Relaxed structures: amorphous SiO2/HfO2 with an oxide layer of 75% Ac and 25% Zr

Each slab has the added oxide between SiO2 below and HfO2 above. Learned potentials melted, quenched and relaxed it. DFT then relaxed only its middle, for up to 12 steps.

A slab (Ac6Hf24O109Si24Zr2), relaxed in r2SCAN:
165
Lattice="10.5 0 0 0 10.5 0 0 0 30" pbc="T T F"
O 6.755 5.609 5.444
O 3.919 6.022 5.434
O 9.316 6.219 5.451
O 10.026 8.776 5.45
O 8.464 3.611 5.618
O 1.366 6.71 5.616
O 8.96 0.891 5.833
Si 8.218 5.173 6.017
Si 10.4 7.28 6.018
O 2.693 2.35 6.131
Si 5.292 5.45 6.117
O 5.055 3.831 6.185
O 0.951 0.298 6.298
Si 9.948 10.167 6.3
Si 8.991 2.382 6.537
Si 2.692 6.386 6.468
O 4.995 1.237 6.825
Si 4.161 2.634 6.802
O 0.071 2.704 6.809
Si 1.38 1.749 6.896
O 3.12 7.67 7.362
O 5.299 9.043 7.436
O 5.401 6.365 7.484
O 2.547 5.173 7.561
O 8.339 5.241 7.636
O 10.437 7.407 7.649
O 9.418 9.768 7.799
O 8.08 2.36 7.891
Si 5.199 0.071 7.951
Si 4.609 7.704 8.019
O 3.86 3.095 8.325
O 1.715 1.569 8.46
Si 9.597 8.398 8.649
O 6.625 0.3 8.659
O 3.906 0.121 8.93
Si 3.162 4.442 8.889
O 8.208 7.57 8.918
Si 7.3 1.72 9.128
Si 8.342 5.941 9.077
Si 2.616 0.814 9.645
O 6.23 2.862 9.565
O 4.567 7.758 9.609
O 9.741 5.43 9.741
O 1.844 4.394 9.846
O 4.435 4.966 9.75
O 7.066 5.404 9.893
O 1.902 9.862 9.982
O 10.16 8.597 10.107
Si 5.886 4.339 10.162
O 8.346 1.436 10.336
Si 0.401 4.636 10.545
O 10.35 3.13 10.889
Si 0.697 9.484 10.926
O 2.754 1.498 11.102
Si 9.565 1.786 11.332
O 10.394 0.314 11.441
O 5.848 4.198 11.748
O 0.673 5.655 11.809
Ac 4.264 8.162 11.835
O 1.254 8.41 12.05
Si 0.356 7.063 12.58
O 6.407 9.625 12.603
O 9.366 7.565 12.708
O 5.838 1.763 12.82
O 9.069 1.929 12.855
O 3.393 6.324 12.863
Si 5.507 3.339 13.04
O 3.913 3.403 13.349
O 3.997 10.38 13.324
Si 5.594 0.259 13.401
Zr 2.635 1.616 13.363
O 1.34 3.283 13.536
Ac 8.754 9.702 13.567
O 0.9 0.799 14.048
O 6.457 4.029 14.137
Zr 2.647 5.014 14.055
O 0.972 6.713 14.074
Hf 10.276 2.368 14.48
O 6.097 0.251 14.956
O 10.485 8.896 15.233
O 3.247 1.554 15.329
O 8.835 3.946 15.328
O 8.871 0.91 15.374
Si 7.215 4.177 15.539
Si 0.542 7.425 15.507
O 4.814 7.877 15.453
O 3.976 5.079 15.598
O 1.411 4.734 15.728
O 6.931 5.669 16.177
O 9.901 6.523 16.285
Ac 3.979 9.81 16.298
O 1.88 7.481 16.426
Hf 7.203 1.147 16.507
O 0.316 2.516 16.53
O 6.594 3.009 16.485
Hf 5.017 6.426 16.717
Hf 10.271 4.462 16.829
Ac 3.011 3.209 17.091
Ac 10.428 0.013 17.216
O 8.411 8.889 17.18
Hf 8.202 6.785 17.571
O 5.968 0.023 17.668
O 6.311 7.486 18.037
O 8.435 1.297 18.068
O 4.678 4.874 18.186
O 8.86 4.957 18.153
O 3.772 7.788 18.172
O 1.241 5.006 18.326
O 2.118 0.962 18.362
Hf 1.936 7.007 18.409
O 0.607 8.405 18.642
Hf 7.188 9.292 18.815
O 8.409 7.489 19.441
O 3.043 3.358 20.018
O 8.681 10.013 19.972
Hf 4.753 4.586 20.135
O 2.999 6.154 20.08
Hf 4.461 8.024 20.188
Hf 2.27 0.774 20.291
Ac 8.419 2.128 20.282
Hf 1.459 4.63 20.306
Hf 9.93 8.381 20.282
O 3.266 9.659 20.274
O 5.915 9.351 20.417
O 6.033 3.121 20.647
O 0.443 2.917 20.669
O 5.585 6.377 20.73
O 0.478 6.481 20.663
O 0.677 10.123 20.734
O 4.394 1.177 22.346
O 9.644 1.182 22.343
O 4.397 4.678 22.346
O 9.647 4.683 22.345
O 4.399 8.183 22.349
O 9.651 8.175 22.346
O 1.669 1.176 22.539
O 6.918 1.178 22.543
O 1.672 4.678 22.541
O 6.922 4.678 22.54
O 1.677 8.176 22.54
O 6.924 8.176 22.542
Hf 0.555 2.928 22.827
Hf 5.804 2.928 22.83
Hf 0.557 6.428 22.83
Hf 5.808 6.427 22.83
Hf 0.557 9.925 22.826
Hf 5.805 9.926 22.831
Hf 3.14 1.176 23.928
Hf 8.389 1.178 23.928
Hf 3.14 4.675 23.93
Hf 8.392 4.678 23.929
Hf 3.143 8.176 23.931
Hf 8.394 8.176 23.93
O 4.431 2.927 24.298
O 9.682 2.93 24.296
O 4.434 6.425 24.299
O 9.685 6.427 24.302
O 4.434 9.928 24.304
O 9.684 9.929 24.294
O 1.991 2.925 24.356
O 7.241 2.929 24.357
O 1.993 6.427 24.36
O 7.245 6.427 24.359
O 1.992 9.925 24.355
O 7.243 9.926 24.356

A slab (Ac6Hf24O109Si24Zr2), relaxed in r2SCAN:
165
Lattice="10.5 0 0 0 10.5 0 0 0 30" pbc="T T F"
O 9.346 1.275 5.45
O 10.116 6.56 5.435
O 10.09 9.16 5.366
O 9.196 4.045 5.582
O 2.081 8.043 5.675
Si 0.441 7.893 5.947
O 7.469 5.895 6.116
Si 9.2 10.285 6.142
Si 9.087 5.543 6.227
O 7.614 9.796 6.238
O 4.703 9.292 6.266
O 5.853 1.203 6.432
Si 9.341 2.633 6.371
O 4.55 5.86 6.422
Si 3.198 8.731 6.747
Si 6.062 10.117 6.777
O 5.995 3.833 6.893
Si 6.083 5.442 6.889
O 0.166 2.857 7.273
O 2.293 9.936 7.342
Si 6.465 2.39 7.375
O 8.076 2.392 7.35
O 10.027 10.475 7.547
Si 3.392 6.002 7.624
O 0.282 7.858 7.589
O 1.754 5.787 7.69
O 9.614 5.577 7.803
O 3.493 7.612 7.9
Si 1.002 10.329 8.241
O 6.267 6.156 8.332
Si 0.398 6.431 8.399
O 6.15 9.936 8.394
O 3.85 4.76 8.593
O 1.461 1.271 8.823
Si 0.568 2.601 8.815
O 6.029 2.026 8.893
O 8.435 7.915 8.914
Si 7.223 6.895 9.454
Si 6.305 0.566 9.559
O 1.607 3.618 9.568
O 0.613 9.453 9.695
O 9.831 2.349 9.803
Si 2.933 4.51 9.947
O 0.115 6.875 9.893
Si 9.663 8.211 9.966
O 7.838 0.659 10.065
O 7.944 5.742 10.298
O 6.348 7.849 10.399
O 2.34 5.901 10.499
O 5.355 0.316 10.79
Si 8.536 1.956 10.77
O 7.56 3.25 10.882
O 2.816 10.491 11.105
O 3.758 3.922 11.228
Si 1.473 9.597 11.321
Si 8.243 4.636 11.443
O 9.203 8.605 11.375
O 1.946 8.123 11.619
O 9.81 4.361 11.695
O 5.351 6.04 11.865
Si 5.769 7.635 11.913
O 4.476 8.621 11.95
Si 4.286 10.23 11.863
Si 1.957 6.557 11.975
O 9.046 1.5 12.198
Ac 0.92 2.316 12.329
Si 4.32 4.933 12.45
O 0.571 10.338 12.368
O 0.634 6.307 12.778
O 7.809 5.157 12.929
O 3.096 5.895 12.944
O 6.714 7.963 13.149
O 4.467 0.466 13.248
Ac 8.587 9.781 13.33
O 4.974 4.148 13.673
Zr 9.729 5.317 13.743
O 10.442 3.511 14.091
O 2.52 2.599 14.156
O 9.394 7.563 14.507
Ac 4.772 2.085 14.999
Ac 6.306 5.874 15.105
O 7.747 0.836 15.266
O 0.315 1.118 15.332
Zr 1.257 2.93 15.625
O 8.609 5.207 15.558
O 0.954 5.009 15.943
Si 8.957 7.928 15.994
O 7.355 7.94 16.22
Hf 9.234 0.997 16.456
O 6.107 3.554 16.536
O 9.534 9.395 16.472
O 4.654 7.32 16.579
O 2.858 2.671 16.928
O 9.909 2.881 17.148
Hf 9.849 5.029 17.054
O 9.752 7.128 17.225
Ac 2.616 7.919 17.533
Hf 6.027 7.923 17.931
O 6.624 5.967 17.957
Hf 6.469 3.943 18.397
O 4.504 9.36 18.403
O 9.323 0.457 18.527
O 8.518 4.532 18.611
Hf 9.751 8.823 18.588
O 4.419 4.44 18.697
O 0.866 4.499 18.687
O 1.125 9.558 18.674
Hf 2.84 3.127 18.844
O 7.746 8.747 18.903
O 7.516 2.221 19.259
O 1.19 2.024 19.392
Hf 9.74 2.985 19.359
O 4.08 1.711 19.465
O 2.684 6.698 19.575
O 10.291 7.135 19.721
O 5.49 7.278 19.856
Hf 4.409 10.428 20.113
Hf 8.037 0.494 20.224
Ac 7.928 6.42 20.217
Hf 0.831 0.308 20.31
Hf 1.032 5.695 20.298
Hf 4.415 5.683 20.307
O 6.163 4.609 20.659
O 9.668 9.582 20.699
O 9.636 1.632 20.836
O 2.698 4.367 20.768
O 9.849 4.453 20.819
O 2.635 9.869 20.823
O 6.259 10.084 20.774
O 0.947 0.395 22.438
O 4.459 0.39 22.443
O 7.959 0.395 22.44
O 0.942 5.643 22.436
O 4.458 5.64 22.437
O 7.947 5.645 22.438
O 0.948 3.119 22.629
O 4.451 3.114 22.627
O 7.948 3.118 22.631
O 0.953 8.37 22.625
O 4.456 8.367 22.63
O 7.954 8.368 22.636
Hf 2.699 4.233 22.916
Hf 6.199 4.237 22.921
Hf 9.697 4.238 22.919
Hf 2.704 9.486 22.922
Hf 6.207 9.485 22.924
Hf 9.704 9.49 22.922
Hf 0.948 1.653 24.02
Hf 4.452 1.652 24.022
Hf 7.951 1.652 24.022
Hf 0.95 6.903 24.015
Hf 4.453 6.899 24.019
Hf 7.952 6.9 24.023
O 2.701 0.361 24.389
O 6.207 0.362 24.393
O 9.704 0.361 24.396
O 2.7 2.802 24.447
O 9.698 2.804 24.449
O 2.7 5.61 24.381
O 6.201 5.61 24.395
O 9.697 5.611 24.391
O 2.701 8.05 24.447
O 9.706 8.053 24.449
O 6.197 2.803 24.451
O 6.201 8.052 24.452

A slab (Ac6Hf24O109Si24Zr2), relaxed in r2SCAN:
165
Lattice="10.5 0 0 0 10.5 0 0 0 30" pbc="T T F"
O 8.869 8.301 5.436
O 10.175 5.834 5.557
O 0.759 0.532 5.693
O 0.396 3.266 5.738
O 6.502 7.397 5.683
O 6.655 10.052 5.686
O 6.299 2.237 5.822
O 8.28 4 5.837
O 0.887 8.255 5.997
Si 10.03 7.358 6.123
Si 7.415 8.677 6.08
Si 9.808 4.388 6.231
O 5.803 4.938 6.235
Si 6.811 3.659 6.428
Si 0.844 1.93 6.543
Si 6.358 0.833 6.667
Si 0.954 9.727 6.679
Si 6.037 6.415 6.878
O 2.39 1.992 7.106
O 2.43 9.941 7.347
O 4.859 0.7 7.383
O 4.779 7.23 7.52
O 7.738 0.859 7.565
O 10.222 1.77 7.743
O 9.678 7.114 7.687
O 7.6 8.695 7.722
O 10.159 9.803 7.701
Si 3.263 0.778 7.817
O 9.866 4.404 7.846
O 6.827 3.411 8.025
O 7.197 6.24 8.037
Si 9.21 0.554 8.212
Si 8.287 7.394 8.455
O 2.878 5.903 8.587
O 4.265 3.652 8.844
Si 3.914 7.117 8.863
Si 5.842 3.366 9.293
O 1.446 3.774 9.279
O 3.175 0.895 9.445
Si 10.38 4.266 9.373
Si 2.919 4.461 9.374
O 3.107 8.402 9.361
O 9.048 0.412 9.794
O 5.689 1.912 9.968
O 8.595 7.545 10.001
O 4.838 6.62 10.127
O 9.311 3.328 10.201
O 10.364 5.629 10.271
O 0.698 8.075 10.393
O 6.757 4.113 10.46
Si 2.241 8.339 10.742
Si 9.96 7.106 10.784
Si 3.171 0.642 11.049
O 3.203 4.732 10.952
Si 8.073 3.532 11.264
Si 8.855 0.578 11.368
Si 4.017 6.057 11.44
O 2.392 9.778 11.42
Si 5.785 1.696 11.57
O 7.585 1.716 11.573
O 4.693 0.472 11.701
O 2.902 7.244 11.749
O 2.276 1.769 11.803
O 8.395 9.72 12.016
O 10.164 1.153 12.076
O 9.61 7.359 12.327
O 5.455 2.789 12.652
O 8.374 4.026 12.695
O 4.883 5.773 12.712
Si 1.053 1.51 12.879
Si 8.583 8.431 13.03
O 7.152 7.871 13.278
O 0.73 2.773 13.829
O 1.493 0.345 13.933
Zr 4.957 4.197 14.17
O 9.396 9.018 14.318
Ac 5.15 8.283 14.351
Ac 8.735 2.984 14.997
O 3.392 3.274 15.035
O 7.392 0.845 15.304
O 4.741 5.997 15.305
Hf 0.461 9.648 15.316
O 6.345 3.711 15.381
Zr 1.699 2.26 15.67
O 4.407 10.116 15.673
O 2.064 8.494 15.766
O 10.397 0.938 16.016
O 6.819 8.294 16.118
O 8.826 5.28 16.258
Hf 8.077 9.76 16.329
O 0.948 3.824 16.611
Ac 2.613 5.98 16.576
Ac 5.462 1.58 16.726
O 9.852 8.832 16.898
O 2.617 1.139 17.036
Ac 6.554 5.873 17.128
Hf 3.155 9.601 17.169
O 8.816 2.984 17.642
O 3.955 7.756 17.692
Hf 9.921 4.639 17.762
O 7.596 0.151 17.998
O 4.06 4.982 18.117
O 0.725 6.375 18.21
O 6.144 3.396 18.268
O 1.449 9.566 18.45
O 4.698 10.085 18.477
Hf 10.436 8.28 18.854
O 8.321 5.197 19.054
O 8.365 8.243 19.151
Hf 7.777 3.025 19.423
O 3.896 2.134 19.549
Hf 4.428 8.018 19.648
O 0.278 4.015 19.659
Hf 4.634 4.021 19.711
O 6.053 6.779 19.657
Ac 1.069 1.198 19.837
O 9.202 1.592 19.904
Hf 8.072 10.35 19.915
O 6.643 1.441 20.11
O 2.861 6.95 20.069
Hf 4.844 0.54 20.219
Hf 1.352 5.659 20.206
Hf 8.005 6.653 20.34
O 10.03 9.656 20.441
O 10.119 6.845 20.458
O 6.314 9.405 20.639
O 3.342 9.596 20.628
O 6.488 4.155 20.681
O 2.859 4.283 20.678
O 1.217 0.28 22.251
O 4.721 0.276 22.25
O 8.225 0.279 22.255
O 1.221 5.531 22.263
O 4.723 5.526 22.26
O 8.228 5.528 22.259
O 4.72 2.999 22.449
O 4.726 8.249 22.445
O 8.229 8.251 22.448
O 1.224 3.004 22.459
O 8.226 3.002 22.454
O 1.225 8.251 22.451
Hf 2.973 4.118 22.746
Hf 6.473 4.117 22.74
Hf 9.975 4.12 22.747
Hf 2.975 9.366 22.73
Hf 6.477 9.366 22.734
Hf 9.976 9.37 22.737
Hf 1.222 1.528 23.841
Hf 4.721 1.528 23.836
Hf 8.223 1.531 23.841
Hf 1.226 6.784 23.846
Hf 4.726 6.782 23.84
Hf 8.228 6.782 23.841
O 2.971 0.235 24.202
O 6.472 0.235 24.207
O 9.973 0.238 24.211
O 2.975 5.489 24.217
O 6.478 5.487 24.211
O 9.975 5.49 24.221
O 2.975 2.677 24.273
O 6.47 2.677 24.264
O 9.972 2.679 24.273
O 2.978 7.932 24.264
O 6.476 7.929 24.262
O 9.976 7.934 24.269

A slab (Ac6Hf24O109Si24Zr2), relaxed in r2SCAN:
165
Lattice="10.5 0 0 0 10.5 0 0 0 30" pbc="T T F"
O 4.819 0.511 5.385
O 2.461 5.691 5.548
O 5.513 8.206 5.537
O 10.147 10.12 5.625
O 2.208 0.648 5.713
O 3.628 3.132 5.739
O 5.112 5.533 5.726
O 7.657 6.452 5.69
O 1.726 8.403 5.652
O 7.354 10.024 5.653
O 10.402 6.494 5.919
Si 5.764 9.775 5.98
Si 3.611 1.467 6.061
Si 6.106 6.777 6.129
Si 1.202 9.896 6.131
Si 3.704 4.766 6.151
Si 1.471 6.856 6.186
Si 8.765 9.824 6.47
Si 8.962 6.721 6.661
O 8.879 8.307 7.066
O 5.441 9.821 7.587
O 8.666 0.412 7.659
O 3.866 1.414 7.662
O 6.324 6.992 7.734
O 1.096 9.805 7.736
O 8.414 3.063 7.807
O 3.632 4.993 7.772
O 1.766 6.825 7.795
O 8.94 5.704 7.94
Si 5.03 0.634 8.479
O 6.371 1.542 8.529
Si 7.987 1.631 8.456
Si 3.048 6.274 8.617
Si 8.961 4.293 8.737
O 4.09 7.516 8.815
O 0.954 1.422 9.085
O 0.04 3.918 9.098
Si 5.693 7.436 9.187
Si 0.99 10.28 9.244
O 8.938 1.712 9.819
O 6.559 8.62 9.792
Si 0.005 2.412 9.895
O 2.444 9.931 9.878
O 4.872 0.373 10.033
O 2.439 5.798 10.038
O 8.074 4.346 10.124
O 10.278 9.686 10.068
O 5.603 6.337 10.425
Si 3.513 0.148 10.828
Ac 8.13 9.903 10.928
O 2.96 1.582 11.331
O 0.422 2.261 11.485
Si 2.264 6.193 11.587
Si 7.73 3.991 11.72
O 2.059 7.79 11.795
Si 5.304 5.936 11.953
O 7.753 2.456 12.134
O 6.214 4.581 12.143
O 3.837 9.679 12.073
O 0.933 5.534 12.244
Si 1.653 1.521 12.303
O 3.672 5.603 12.251
O 8.862 4.858 12.547
O 1.397 10.397 12.609
Si 2.438 9.094 12.689
Si 10.073 5.758 13.123
O 9.535 7.314 13.125
O 5.559 6.939 13.199
O 8.207 9.593 13.263
O 2.107 2.29 13.634
Si 8.893 8.432 14.153
O 2.736 8.589 14.166
Ac 8.124 1.593 14.481
Ac 4.717 3.523 14.598
O 5.549 1.443 14.725
O 10.361 5.378 14.671
Zr 4.348 7.27 14.865
O 7.094 3.751 15.003
O 10.496 1.752 15.096
Si 1.551 2.033 15.221
O 9.933 9.094 15.194
O 7.898 7.793 15.316
O 2.762 6.199 15.459
O 2.015 3.475 15.848
O 2.494 0.877 15.878
Hf 1.178 5.231 16.23
Ac 8.014 5.422 16.166
O 5.424 6.257 16.262
O 4.356 8.667 16.305
Ac 1.615 9.157 16.346
O 7.501 0.094 16.382
Ac 5.089 0.577 16.841
Hf 8.485 9.084 16.935
O 4.69 3.167 16.988
O 0.252 6.979 17.04
O 10.033 4.169 17.154
O 10.073 10.247 17.439
Zr 4.832 7.398 17.968
O 6.615 8.608 18.011
O 2.892 7.851 18.306
O 7.064 4.962 18.433
O 1.609 5.135 18.496
Hf 5.42 3.739 18.646
O 1.267 1.834 18.724
O 6.344 1.911 18.68
Hf 0.154 3.58 18.902
O 8.826 7.729 18.934
Hf 0.218 7.029 19
O 4.417 5.608 19.066
O 0.874 8.936 19.173
O 3.528 0.189 19.284
Hf 10.415 0.276 19.257
O 9.333 2.224 19.601
O 8.535 10.282 19.721
O 9.764 5.262 19.829
O 4.847 8.357 19.867
O 3.934 3.29 20
Hf 7.057 8.766 19.975
Hf 2.88 8.905 20.049
Hf 7.508 1.585 20.207
Hf 2.671 1.724 20.195
Hf 2.795 5.138 20.164
Hf 7.84 5.308 20.236
O 1.718 6.897 20.632
O 1.46 3.56 20.688
O 6.836 3.573 20.705
O 6.368 0.009 20.807
O 1.42 0.132 20.797
O 6.843 6.917 20.763
O 2.693 1.742 22.364
O 7.946 1.742 22.382
O 2.689 5.241 22.364
O 7.941 5.246 22.381
O 2.695 8.755 22.365
O 7.95 8.752 22.383
O 0.164 1.742 22.569
O 5.42 1.744 22.574
O 0.161 5.241 22.565
O 5.415 5.246 22.568
O 0.167 8.744 22.57
O 5.421 8.747 22.573
Hf 1.277 3.492 22.848
Hf 1.276 6.993 22.847
Hf 6.531 3.495 22.864
Hf 6.53 6.995 22.865
Hf 1.281 10.494 22.851
Hf 6.535 10.495 22.868
Hf 3.94 1.744 23.955
Hf 9.198 1.74 23.965
Hf 3.939 5.244 23.953
Hf 9.195 5.24 23.964
Hf 3.943 8.747 23.953
Hf 9.2 8.742 23.965
O 2.65 -0.001 24.326
O 2.646 3.495 24.321
O 7.9 3.493 24.338
O 2.647 6.996 24.316
O 7.901 6.995 24.338
O 7.904 10.495 24.344
O 5.086 3.497 24.382
O 10.343 3.491 24.383
O 5.085 6.995 24.384
O 10.343 6.989 24.38
O 5.09 10.494 24.387
O 10.347 10.491 24.385

A slab (Ac6Hf24O109Si24Zr2), relaxed in r2SCAN:
165
Lattice="10.5 0 0 0 10.5 0 0 0 30" pbc="T T F"
O 3.032 5.545 5.345
O 3.666 2.724 5.422
O 1.016 7.548 5.38
O 8.821 7.913 5.646
O 10.329 9.98 5.571
O 4.324 0.111 5.807
O 6.169 8.656 5.77
O 1.853 0.997 5.953
O 6.963 6.157 6.01
Si 2.386 6.914 6.027
O 3.54 8.05 6.008
Si 10.304 8.427 6.049
O 9.912 2.078 6.067
Si 3.625 4.202 6.112
Si 3.38 1.358 6.274
Si 7.364 7.682 6.314
Si 0.332 0.782 6.389
Si 4.714 9.126 6.351
O 7.902 3.769 6.499
O 5.187 4.408 6.479
O 10.488 4.592 6.79
Si 9.413 3.357 6.934
Si 6.7 4.818 6.856
O 2.556 3.998 7.335
O 1.871 6.428 7.511
Si 1.29 4.928 7.747
O 10.494 8.426 7.679
O 3.558 1.579 7.881
O 7.48 7.823 7.913
O 0.295 0.471 7.992
O 4.841 9.188 7.953
O 9.469 2.91 8.495
O 6.757 5.049 8.467
Si 10.331 9.633 8.768
O 4.723 3.605 9.095
O 8.74 9.757 9.13
Si 4.152 2.065 9.262
O 0.815 4.72 9.271
Si 7.727 8.534 9.342
Si 4.968 9.716 9.476
O 5.182 0.843 9.609
Si 10.011 3.819 9.762
Si 6.071 4.273 9.791
O 6.376 9.087 10.039
O 0.683 9.315 10.022
O 8.857 4.877 10.135
O 3.053 2.219 10.43
O 8.329 7.426 10.366
O 3.841 9.181 10.458
O 6.663 3.025 10.719
O 6.418 5.551 10.87
Si 8.035 5.976 10.988
O 0.016 3.061 11.086
Ac 1.877 7.718 11.058
O 4.152 4.397 11.628
Si 3.499 2.947 11.819
Si 6.357 2.424 12.225
O 4.755 1.971 12.375
Si 0.623 3.534 12.542
O 8.564 5.889 12.497
O 7.273 1.111 12.595
O 0.595 5.22 12.579
O 3.661 7.283 12.574
O 1.426 9.459 12.581
O 2.158 3.024 12.717
Zr 5.012 5.934 12.87
Ac 4.989 9.353 12.851
O 6.271 7.353 13.2
O 6.563 3.565 13.355
Si 9.92 6.067 13.387
O 10.316 7.637 13.406
Si 0.285 9.223 13.634
O 10.219 3.004 13.727
O 9.394 10.133 13.684
Si 7.971 0.429 13.973
O 6.857 9.938 14.576
O 4.618 5.253 14.697
O 3.721 9.893 14.827
O 9.618 5.516 14.856
O 8.236 1.579 15.094
O 0.957 9.42 15.119
Hf 5.712 3.762 15.196
Zr 9.062 3.505 15.344
Si 2.428 9.818 15.8
O 7.349 4.432 16.034
O 4.775 2.377 16.077
Ac 7.856 7.059 16.273
O 2.122 0.74 16.514
Ac 5.355 0.006 16.707
Ac 10.102 0.295 16.945
O 9.895 2.955 16.93
O 2.805 8.754 16.962
O 6.124 8.257 17.229
O 9.591 8.374 17.157
Ac 2.761 2.771 18.088
O 0.643 1.591 18.719
O 4.913 1.565 18.662
O 7.991 1.645 18.73
O 4.816 4.239 18.789
O 7.951 6.921 18.769
O 7.975 4.201 18.946
O 0.795 4.265 18.863
O 0.836 9.589 18.872
O 4.558 9.574 18.929
Hf 2.706 8.452 18.961
O 7.976 9.467 19.036
Hf 9.691 2.995 19.169
Hf 9.727 8.188 19.219
Hf 6.349 2.915 19.286
O 1.257 7.084 19.279
O 4.143 7.066 19.333
Hf 6.202 8.183 19.274
O 2.76 1.489 20.284
Hf 0.967 0.436 20.426
Hf 4.51 0.44 20.432
Hf 4.589 5.434 20.394
Hf 0.885 5.472 20.42
Hf 7.985 5.602 20.419
Hf 8.009 0.374 20.475
O 9.673 6.715 20.63
O 9.695 1.562 20.711
O 6.268 6.692 20.653
O 6.286 1.55 20.778
O 2.747 4.661 20.846
O 2.703 9.464 20.821
O 6.268 4.189 20.926
O 9.711 4.218 20.903
O 6.216 9.5 20.909
O 9.75 9.496 20.9
O 0.982 0.169 22.568
O 4.49 0.171 22.563
O 7.992 0.165 22.572
O 0.979 5.417 22.569
O 4.488 5.416 22.565
O 7.984 5.415 22.568
O 4.491 8.146 22.748
O 0.983 2.892 22.757
O 4.486 2.895 22.758
O 7.983 2.888 22.758
O 0.987 8.144 22.76
O 7.993 8.141 22.76
Hf 2.74 9.264 23.046
Hf 6.244 9.264 23.047
Hf 2.733 4.012 23.05
Hf 6.237 4.013 23.052
Hf 9.732 4.011 23.05
Hf 9.74 9.264 23.058
Hf 0.985 1.428 24.149
Hf 4.487 1.429 24.147
Hf 0.984 6.678 24.149
Hf 4.487 6.681 24.142
Hf 7.985 1.427 24.153
Hf 7.986 6.676 24.15
O 2.741 0.14 24.514
O 6.237 0.14 24.516
O 9.74 0.139 24.529
O 2.735 5.392 24.515
O 6.237 5.39 24.521
O 9.734 5.387 24.521
O 2.734 2.58 24.577
O 6.235 2.581 24.582
O 9.734 2.579 24.578
O 2.74 7.831 24.571
O 6.235 7.832 24.572
O 9.737 7.829 24.585
